Relaxed point defects in ZrTi5C3 (C2/m)

Each is one defect in a periodic cell, named by the atoms that it adds and removes. Nearby atoms may have rearranged, and its site needn't be the most stable one. Unless it was free, the lattice is the bulk crystal's, which may come from another functional.

Cd in place of one C atom (C23CdTi40Zr8), relaxed in r2SCAN:
72
Lattice="3.5027 7.0667 -7.223 -7.0055 0 14.446 2.7586 0 14.4491" pbc="T T T"
Zr 3.445 7.035 -5.176
Ti 2.805 5.661 -2.453
Ti 2.186 7.052 0.207
C 0.993 3.524 1.203
Zr -0.083 7.01 2.198
Ti 2.097 4.935 2.367
C 2.183 7.037 2.367
Ti -0.655 3.557 2.66
Ti 4.266 7.057 2.667
C 3.109 3.541 3.625
Ti 1.988 7.038 4.554
Ti -0.736 1.392 4.783
C -0.824 3.495 4.832
C 4.068 7.047 4.8
Ti 4.16 4.934 4.878
Ti -0.759 5.607 4.866
Zr 1.418 3.499 5.024
C 0.329 0.033 6.001
C 0.387 6.982 5.986
Ti 3.877 7.043 6.948
Ti -0.822 3.468 7.011
Ti 1.376 1.394 7.237
C 1.384 3.477 7.223
Ti 1.454 5.596 7.196
Ti 3.561 3.481 7.471
Ti -1.028 6.435 7.584
C -2.48 3.45 8.422
C 2.37 7.052 8.45
Zr 1.294 3.549 9.433
Ti -1.42 2.074 9.618
C 3.54 3.515 9.647
Ti 3.515 5.634 9.555
Ti -1.499 4.874 9.69
C -1.323 6.996 9.665
Ti -4.136 3.489 9.861
Ti 0.756 7.029 9.898
C 4.533 7.043 10.77
C -0.39 3.5 10.855
Ti 3.363 3.501 11.828
Ti -4.091 1.375 11.899
C -4.313 3.55 12.021
Ti 0.615 2.096 12.104
Ti 0.585 4.954 12.075
C 0.565 7.06 12.069
Zr 2.823 7.039 12.218
Zr -2.093 3.522 12.259
C 1.616 3.603 13.25
Cd -5.263 1.622 14.167
Ti -4.261 3.922 14.218
Ti 0.555 7.063 14.228
Ti -2.108 5.691 14.439
C 2.745 7.044 14.434
Ti -2.184 1.39 14.46
C -2.154 3.561 14.459
Ti 2.732 4.931 14.461
Ti 2.166 2.194 14.639
Ti -0.028 3.654 14.708
Zr -2.21 3.545 16.666
Ti -0.007 1.408 16.775
Ti -4.899 2.086 16.862
C 0.01 3.536 16.888
Ti -0.071 5.653 16.892
C 0.963 7.035 18.113
Ti -5.034 0.009 19.013
Ti -0.15 3.487 19.04
Ti -2.881 2.095 19.288
C -1.803 3.486 20.483
Ti -0.766 2.074 21.671
Ti -0.775 4.872 21.684
C -4.59 0.012 22.901
Ti -3.53 1.402 24.104
Zr -4.211 0.001 26.838

W in place of one Zr atom (C24Ti40WZr7), relaxed in r2SCAN:
72
Lattice="3.5027 7.0667 -7.223 -7.0055 0 14.446 2.7586 0 14.4491" pbc="T T T"
Ti 2.831 5.649 -2.428
C -0.018 0 0.096
Ti -0.032 2.127 0.074
C 1.048 3.562 1.193
W -0.03 0 2.173
Ti 2.127 4.956 2.374
Ti -0.602 3.529 2.647
C -1.651 0 3.528
C 3.124 3.535 3.609
Ti -0.672 1.418 4.795
C -0.81 3.532 4.825
Ti 4.15 4.948 4.863
Ti -0.749 5.654 4.858
Zr 1.435 3.564 5.029
C 0.339 0 6.022
Ti -0.817 3.534 6.995
Ti 1.384 1.413 7.221
C 1.365 3.539 7.238
Ti 1.376 5.662 7.23
Ti -3.535 4.94 7.297
Ti -1.305 0 7.434
Ti 3.566 3.521 7.443
C -2.455 3.504 8.416
Zr -3.557 0 9.418
Zr 1.333 3.556 9.44
Ti 3.572 5.648 9.54
C -1.309 0 9.62
Ti -1.375 2.11 9.597
C 3.58 3.537 9.619
Ti -1.475 4.95 9.62
Ti 0.779 0 9.881
Ti -4.105 3.538 9.87
C -0.379 3.532 10.832
Ti -1.511 0 11.808
Ti 3.374 3.553 11.801
C -4.313 3.534 12.048
C 0.575 0 12.065
Ti -4.251 1.413 12.081
Ti 0.647 2.119 12.086
Ti 0.623 4.952 12.082
Zr -2.068 3.502 12.252
C 1.727 3.54 13.249
C -3.178 0 13.258
Ti 0.562 0 14.245
Ti -4.32 3.532 14.218
Ti 2.754 4.952 14.439
Ti -2.119 5.654 14.444
Ti -2.127 1.405 14.453
C -2.138 3.528 14.461
Ti -4.826 0 14.694
Ti 0.063 3.546 14.666
C -1.094 0 15.677
Zr -2.17 3.511 16.663
Ti 0.069 1.419 16.763
Ti -4.977 2.117 16.843
C 0.077 3.53 16.842
Ti -0.012 5.65 16.828
C -4.923 0 16.859
Ti -2.8 0 17.069
Ti -5.042 0 19.012
Ti -0.129 3.514 19.024
C -2.929 0 19.252
Ti -2.88 2.114 19.305
Zr -0.646 0 19.399
C -1.776 3.527 20.472
Ti -2.925 0 21.427
C -0.731 0 21.634
Ti -0.749 2.115 21.662
C -4.582 0 22.869
Ti -3.515 1.417 24.051
C -2.508 0 25.291
Zr -4.183 0 26.76

W in place of one Ti atom (C24Ti39WZr8), relaxed in r2SCAN:
72
Lattice="3.5027 7.0667 -7.223 -7.0055 0 14.446 2.7586 0 14.4491" pbc="T T T"
Ti 2.768 5.654 -2.367
C 3.846 7.064 -1.196
C 0.003 0.022 0.001
W 0.004 2.137 0.001
Ti 0.003 4.969 0.001
C 1.035 3.539 1.189
Zr -0.038 0.012 2.217
Ti 2.098 4.939 2.35
C 2.196 7.063 2.402
Ti -0.622 3.515 2.635
Ti 4.274 7.062 2.647
C -1.745 0.003 3.611
C 3.119 3.526 3.605
C -0.823 3.538 4.827
C 4.065 7.059 4.821
Ti -0.735 1.421 4.86
Ti 4.135 4.948 4.857
Ti -0.747 5.653 4.859
Zr 1.422 3.533 5.015
Ti -0.807 3.535 7.002
C -3.499 0.012 7.224
Ti 1.383 1.411 7.226
Ti -3.499 2.134 7.224
C 1.383 3.537 7.226
Ti -3.499 4.972 7.224
Ti 1.383 5.659 7.226
Ti 3.573 3.535 7.45
Ti -1.307 0.004 7.451
C -2.456 3.541 8.423
Zr -3.549 0.011 9.434
Zr 1.344 3.533 9.437
Ti -1.371 2.118 9.591
C 3.588 3.538 9.624
Ti -1.37 4.948 9.595
Ti 3.513 5.653 9.592
C -1.3 7.059 9.63
Ti -4.101 3.532 9.871
C -5.254 0.003 10.838
C -0.354 3.526 10.847
Ti -1.516 0.005 11.804
Ti 3.388 3.515 11.817
Ti -1.508 7.062 11.805
C -4.299 3.541 12.04
Ti -4.256 1.42 12.092
Ti 0.662 2.111 12.093
Ti 0.667 4.939 12.102
C 0.57 7.063 12.05
Zr -2.063 3.525 12.244
C -3.168 0.005 13.25
C 1.73 3.539 13.263
Ti 0.558 0.019 14.215
Ti -4.321 3.514 14.207
Ti -2.12 1.413 14.449
C -2.12 3.535 14.449
Ti -2.12 5.654 14.449
Ti -4.798 0.018 14.683
Ti 0.081 3.514 14.69
C -1.072 0.005 15.648
C -1.08 7.064 15.647
Zr -2.177 3.525 16.654
Ti 0.015 1.42 16.806
Ti -4.902 2.111 16.805
Ti -0.002 5.654 16.819
C 0.059 3.541 16.858
Ti -2.724 0.005 17.094
Ti -0.139 3.532 19.027
Ti -2.869 2.118 19.306
Zr -0.691 0.011 19.463
C -1.784 3.541 20.474
Ti -2.933 0.004 21.447
Ti -3.505 1.421 24.038
Zr -4.202 0.012 26.68

W in place of one C atom (C23Ti40WZr8), relaxed in r2SCAN:
72
Lattice="3.5027 7.0667 -7.223 -7.0055 0 14.446 2.7586 0 14.4491" pbc="T T T"
Ti 2.535 5.534 -2.599
Ti 0 2.127 0.009
C 1.054 3.549 1.19
Zr -0.011 0 2.226
Ti 2.083 4.94 2.443
Ti -0.615 3.561 2.626
C 3.113 3.51 3.633
Ti -0.968 1.532 4.624
C -0.828 3.582 4.828
Ti 4.11 4.943 4.875
Ti -0.713 5.651 4.87
Zr 1.406 3.334 5.029
W 0.332 0 5.967
Ti -0.799 3.425 6.997
C 1.39 3.558 7.229
Ti -3.503 4.94 7.232
Ti 1.384 5.647 7.194
Ti 1.539 1.486 7.442
Ti 3.585 3.531 7.468
Ti -1.457 0 7.587
C -2.449 3.518 8.413
Zr 1.328 3.545 9.45
Zr -3.581 0 9.466
Ti -1.33 4.944 9.519
Ti 3.467 5.638 9.532
C 3.569 3.533 9.631
C -1.347 0 9.713
Ti -1.42 2.126 9.666
Ti -4.118 3.506 9.849
Ti 0.745 0 9.901
C -5.248 0 10.888
C -0.39 3.556 10.856
Ti -1.512 0 11.828
Ti 3.348 3.5 11.8
Ti 0.706 4.95 12.048
C 0.569 0 12.063
Ti -4.215 1.416 12.093
Ti 0.607 2.124 12.098
C -4.33 3.485 12.051
Zr -2.097 3.733 12.252
C -3.156 0 13.253
C 1.715 3.523 13.254
Ti 0.575 0 14.211
Ti -4.302 3.642 14.22
Ti -2.119 1.419 14.417
C 2.747 0 14.466
C -2.112 3.508 14.452
Ti 2.713 4.942 14.476
Ti -4.823 0 14.635
Ti 0.082 3.535 14.691
Ti -1.963 5.58 14.665
C -1.08 0 15.586
C -4.749 0 16.738
Ti -4.832 2.123 16.742
Zr -2.174 3.522 16.673
Ti -0.035 1.428 16.755
C 0.067 3.534 16.854
Ti 0.027 5.638 16.875
Ti -2.673 0 17.037
C 0.913 0 17.92
Ti -4.831 0 18.849
Ti -0.155 3.567 19.023
C -2.835 0 19.224
Ti -2.796 2.116 19.271
Zr -0.656 0 19.491
C -1.788 3.543 20.477
Ti -2.954 0 21.427
C -0.833 0 21.705
Ti -0.79 2.125 21.699
C -4.504 0 22.993
Ti -3.476 1.429 24.098
Zr -4.204 0 26.709

Fe in place of one Zr atom (C24FeTi40Zr7, net moment 1.9 μB), relaxed in r2SCAN:
72
Lattice="3.5027 7.0667 -7.223 -7.0055 0 14.446 2.7586 0 14.4491" pbc="T T T"
Ti 2.842 5.641 -2.464
C -0.041 0 0.153
C 1.029 3.543 1.207
Fe -0.023 0 2.168
Ti 2.132 4.956 2.362
Ti -0.607 3.603 2.656
C -1.596 0 3.488
C 3.124 3.537 3.611
Ti -0.661 1.425 4.759
C -0.814 3.543 4.836
Ti 4.154 4.948 4.856
Ti -0.758 5.659 4.877
Zr 1.432 3.578 5.031
C 0.331 0 5.995
Ti -0.821 3.538 7.003
Ti 1.379 1.413 7.209
C 1.368 3.539 7.235
Ti 1.379 5.666 7.237
Ti -1.308 0 7.429
Ti 3.567 3.516 7.447
C -2.474 3.523 8.43
Zr -3.564 0 9.415
Zr 1.331 3.567 9.438
Ti 3.62 5.642 9.531
C -1.312 0 9.616
Ti -1.371 2.111 9.585
C 3.575 3.53 9.622
Ti -1.469 4.95 9.636
Ti 0.775 0 9.877
Ti -4.109 3.463 9.879
C -0.378 3.53 10.834
Ti -1.514 0 11.813
Ti 3.376 3.551 11.799
C 0.577 0 12.053
Ti -4.261 1.408 12.1
Ti 0.651 2.118 12.079
C -4.316 3.524 12.059
Ti 0.626 4.952 12.08
Zr -2.07 3.489 12.254
C 1.723 3.541 13.249
C -3.191 0 13.28
Ti 0.552 0 14.222
Ti -4.324 3.529 14.226
Ti 2.765 4.952 14.432
Ti -2.124 5.654 14.432
Ti -2.124 1.401 14.46
Ti 2.71 2.128 14.517
C -2.135 3.527 14.458
Ti -4.879 0 14.744
Ti 0.064 3.551 14.67
C -1.071 0 15.689
Zr -2.172 3.5 16.661
Ti 0.117 1.424 16.754
C 0.073 3.537 16.845
Ti -0.025 5.654 16.834
C -4.954 0 16.869
Ti -4.972 2.117 16.859
Ti -2.792 0 17.068
Ti -5.026 0 19.009
Ti -0.127 3.516 19.022
C -2.911 0 19.244
Ti -2.877 2.115 19.303
Zr -0.63 0 19.382
C -1.779 3.526 20.472
Ti -2.922 0 21.418
C -0.727 0 21.619
Ti -0.737 2.114 21.655
Ti -0.792 4.939 21.74
C -4.587 0 22.859
Ti -3.528 1.413 24.057
C -2.515 0 25.301
Zr -4.185 0 26.776

Fe in place of one Ti atom (C24FeTi39Zr8, net moment 1.8 μB), relaxed in r2SCAN:
72
Lattice="3.5027 7.0667 -7.223 -7.0055 0 14.446 2.7586 0 14.4491" pbc="T T T"
Ti 2.764 5.708 -2.374
Ti 0.015 2.128 -0.017
C 1.043 3.538 1.194
Zr -0.035 0.05 2.217
Zr -0.053 7.057 2.215
Ti 2.113 4.944 2.376
C 2.185 7.065 2.407
Ti -0.603 3.492 2.643
Ti 4.266 7.065 2.647
C -1.739 0.029 3.624
C 3.13 3.541 3.612
C -1.75 7.054 3.622
Ti 1.986 7.064 4.58
C -0.827 3.443 4.831
C 4.066 7.065 4.83
Fe -0.761 1.399 4.878
Ti 4.125 4.947 4.865
Ti -0.732 5.598 4.852
Zr 1.413 3.436 5
C 0.312 0.053 5.992
C 0.336 7.051 6.019
Ti -0.826 3.485 6.997
C -3.504 0.014 7.229
Ti 1.379 1.406 7.238
C 1.364 3.526 7.208
Ti -3.508 4.942 7.238
Ti 1.382 5.648 7.211
C -3.498 7.065 7.23
Ti 3.564 3.525 7.449
Ti -1.309 7.049 7.442
Ti -1.316 0.03 7.459
C -2.462 3.534 8.429
C 2.425 7.061 8.42
Zr 1.323 3.534 9.422
Ti -1.395 2.12 9.611
C 3.564 3.542 9.628
Ti -1.387 4.959 9.594
Ti 3.514 5.66 9.608
Ti -4.117 3.539 9.874
Ti 0.784 7.061 9.869
C -0.372 3.539 10.838
Ti 3.372 3.545 11.801
C -4.318 3.553 12.045
Ti -4.243 1.414 12.08
Ti 0.64 2.119 12.077
Ti 0.646 4.957 12.075
Zr -2.079 3.544 12.24
C 1.72 3.536 13.244
Ti 0.574 0.004 14.227
Ti -4.311 3.553 14.212
C -2.112 3.55 14.445
Ti 2.758 4.953 14.446
Ti -2.142 5.674 14.42
Ti -2.126 1.414 14.451
Ti 0.077 3.533 14.677
C -1.086 7.058 15.652
Zr -2.163 3.546 16.656
C -4.796 0.013 16.837
Ti -0.009 1.418 16.812
Ti -4.82 2.123 16.759
Ti 0.005 5.647 16.821
C 0.081 3.53 16.857
Ti -5.004 0.031 19.019
Ti -0.137 3.491 19.033
C -2.926 0.004 19.267
Ti -2.858 2.119 19.294
Zr -0.684 0.042 19.476
Zr -0.695 7.05 19.469
C -1.785 3.535 20.474
Ti -2.943 0 21.443
Ti -0.791 2.129 21.718
Ti -3.507 1.415 24.04

Fe in place of one C atom (C23FeTi40Zr8), relaxed in r2SCAN:
72
Lattice="3.5027 7.0667 -7.223 -7.0055 0 14.446 2.7586 0 14.4491" pbc="T T T"
Ti 2.602 5.585 -2.527
C -0.003 0 0.019
Ti -0.004 2.124 0.009
C 1.045 3.537 1.2
Zr -0.015 0 2.238
Ti 2.085 4.943 2.426
Ti -0.618 3.543 2.642
C 3.122 3.519 3.628
Ti -0.9 1.482 4.696
C -0.822 3.558 4.832
Ti 4.118 4.944 4.876
Ti -0.713 5.648 4.861
Zr 1.413 3.393 5.026
Fe 0.332 0 5.957
Ti -0.809 3.484 7
C 1.379 3.534 7.224
Ti -3.507 4.942 7.232
Ti 1.38 5.644 7.208
Ti 1.476 1.431 7.346
Ti -1.362 0 7.506
Ti 3.572 3.516 7.459
C -2.458 3.529 8.423
Zr -3.564 0 9.446
Zr 1.327 3.52 9.438
Ti -1.333 4.944 9.54
Ti 3.466 5.64 9.55
Ti -1.418 2.124 9.649
C 3.568 3.528 9.626
C -1.33 0 9.67
Ti 0.753 0 9.898
Ti -4.121 3.524 9.865
C -5.243 0 10.877
C -0.381 3.547 10.851
Ti -1.516 0 11.82
Ti 3.356 3.516 11.802
Ti 0.697 4.949 12.048
C 0.563 0 12.066
Ti -4.216 1.419 12.084
Ti 0.615 2.122 12.099
C -4.325 3.509 12.055
Zr -2.09 3.674 12.249
C -3.156 0 13.253
C 1.716 3.526 13.256
Ti 0.575 0 14.219
Ti -4.311 3.583 14.223
Ti -2.123 1.423 14.431
C -2.124 3.533 14.447
Ti 2.725 4.942 14.474
Ti -2.027 5.635 14.569
Ti -4.816 0 14.651
Ti 0.069 3.551 14.682
C -1.085 0 15.603
Zr -2.176 3.546 16.661
C -4.765 0 16.784
Ti -0.036 1.427 16.773
Ti -4.836 2.123 16.763
C 0.065 3.539 16.849
Ti 0.029 5.647 16.857
Ti -2.696 0 17.061
C 0.925 0 17.952
Ti -4.909 0 18.936
Ti -0.147 3.551 19.025
C -2.874 0 19.238
Ti -2.806 2.118 19.271
Zr -0.669 0 19.486
C -1.787 3.541 20.479
Ti -2.942 0 21.435
C -0.779 0 21.694
Ti -0.777 2.125 21.697
C -4.53 0 22.959
Ti -3.473 1.42 24.08
Zr -4.202 0 26.703
